Relaxed structures from a DFT study of the aqueous cleavage of the Si-C bond of Si(OSiH3)3-CH3 (a cluster model of a low-k organosilicate) by OH⁻ with N(CH3)4⁺; 3 further explicit waters, its parts already together

They can include metastable forms and fragments. Learned potentials proposed many of the starting structures.

The reactants' complex (5 C, 31 H, 1 N, 7 O and 4 Si atoms, singlet), relaxed in B3LYP-D4 in a continuum of water:
48
pbc="F F F"
Si -2.943 -1.958 -0.208
O -2.161 -0.537 -0.487
Si -1.846 0.688 -1.512
O -0.858 0.095 -2.678
Si -0.242 0.454 -4.172
O -0.98 1.813 -0.691
Si -1.17 3.159 0.254
C -3.382 1.41 -2.221
O 1.917 1.773 -1.559
C 1.381 0.331 1.562
N 0.656 -0.519 2.562
C 1.363 -0.457 3.881
C 0.626 -1.936 2.075
C -0.746 -0.013 2.72
O 2.963 -0.643 -1.495
O 4.345 -1.666 0.459
O 0.81 -2.129 -1.619
H -2.761 -2.307 1.218
H -2.371 -3.024 -1.064
H -4.387 -1.803 -0.509
H -0.127 1.923 -4.332
H -1.153 -0.086 -5.209
H 1.086 -0.184 -4.29
H -1.676 4.279 -0.575
H -2.131 2.876 1.345
H 0.154 3.5 0.815
H -4.032 1.807 -1.424
H -3.141 2.234 -2.912
H -3.948 0.646 -2.778
H 0.994 1.677 -1.275
H 2.404 -0.045 1.461
H 0.856 0.262 0.605
H 1.384 1.366 1.922
H 0.818 -1.083 4.598
H 2.385 -0.831 3.746
H 1.379 0.586 4.219
H 1.658 -2.29 1.973
H 0.125 -1.958 1.102
H 0.079 -2.545 2.805
H -1.268 -0.653 3.441
H -1.241 -0.051 1.744
H -0.702 1.019 3.087
H 3.457 -0.76 -2.319
H 2.305 0.838 -1.531
H 3.816 -1.244 -0.305
H 4.518 -0.939 1.074
H 0.133 -1.506 -1.927
H 1.654 -1.566 -1.578

The products' complex (5 C, 31 H, 1 N, 7 O and 4 Si atoms, singlet), relaxed in B3LYP-D4 in a continuum of water:
48
pbc="F F F"
Si -1.715 -1.944 -1.745
O -0.934 -1.076 -0.596
Si -0.209 -1.088 0.876
O -0.915 -2.316 1.709
Si -1.224 -3.045 3.142
O 1.342 -1.551 0.59
Si 2.901 -1.611 1.088
C -4.069 -0.42 1.058
O -1.62 2.342 0.491
C 2.378 2.289 -3.343
N 1.574 1.459 -2.389
C 1.82 1.93 -0.987
C 0.116 1.596 -2.712
C 1.98 0.021 -2.517
O -0.307 0.313 1.604
O -1.619 0.518 3.91
O 1.839 1.569 2.53
H -0.731 -2.603 -2.64
H -2.551 -1.016 -2.542
H -2.577 -2.981 -1.126
H -1.137 -4.514 2.949
H -2.59 -2.701 3.605
H -0.238 -2.631 4.17
H 3.503 -2.867 0.578
H 3.663 -0.461 0.545
H 2.984 -1.599 2.569
H -5.136 -0.679 1
H -3.481 -1.315 1.301
H -3.915 0.338 1.839
H -2.537 2.04 0.416
H 2.19 1.93 -4.362
H 3.439 2.181 -3.089
H 2.066 3.336 -3.242
H 1.209 1.334 -0.303
H 1.537 2.987 -0.922
H 2.884 1.803 -0.758
H -0.451 0.988 -2
H -0.163 2.651 -2.619
H -0.048 1.243 -3.737
H 3.047 -0.062 -2.28
H 1.788 -0.302 -3.547
H 1.387 -0.572 -1.813
H -3.734 -0.016 0.091
H -1.135 1.563 0.887
H -1.143 0.423 3.036
H -2.535 0.276 3.713
H 1.04 1.075 2.186
H 2.027 1.164 3.388

An intermediate (5 C, 31 H, 1 N, 7 O and 4 Si atoms, singlet), relaxed in B3LYP-D4 in a continuum of water:
48
pbc="F F F"
Si -0.213 -1.399 -2.924
O -0.322 -1.307 -1.291
Si -1.431 -0.499 -0.293
O -0.612 -1.322 1.13
Si 0.142 -2.77 1.095
O -2.061 0.39 -1.706
Si -2.011 1.895 -2.305
C -3.092 -1.324 0.012
O -1.58 -0.602 3.524
C 2.117 1.669 -0.989
N 3.091 0.772 -0.286
C 2.618 0.524 1.115
C 4.439 1.424 -0.252
C 3.181 -0.532 -1.019
O -1.06 0.992 0.439
O -3.284 2.355 1.482
O -4.14 0.235 3.123
H 0.174 -0.111 -3.552
H 0.866 -2.379 -3.216
H -1.463 -1.892 -3.556
H -0.615 -3.799 0.333
H 1.524 -2.717 0.556
H 0.245 -3.251 2.503
H -2.875 2.844 -1.549
H -0.64 2.476 -2.333
H -2.507 1.868 -3.709
H -3.385 -1.894 -0.885
H -3.867 -0.555 0.161
H -3.105 -2.004 0.875
H -1.5 -1.371 4.107
H 1.137 1.183 -0.991
H 2.066 2.62 -0.447
H 2.469 1.829 -2.015
H 2.548 1.487 1.634
H 1.635 0.042 1.072
H 3.342 -0.129 1.617
H 4.768 1.596 -1.283
H 4.352 2.375 0.286
H 5.137 0.755 0.266
H 3.9 -1.176 -0.499
H 3.516 -0.332 -2.044
H 2.189 -0.995 -1.021
H -4.563 -0.404 2.53
H -0.546 0.884 1.252
H -3.642 1.649 2.065
H -2.504 1.932 1.061
H -1.21 -0.899 2.647
H -3.232 -0.131 3.281
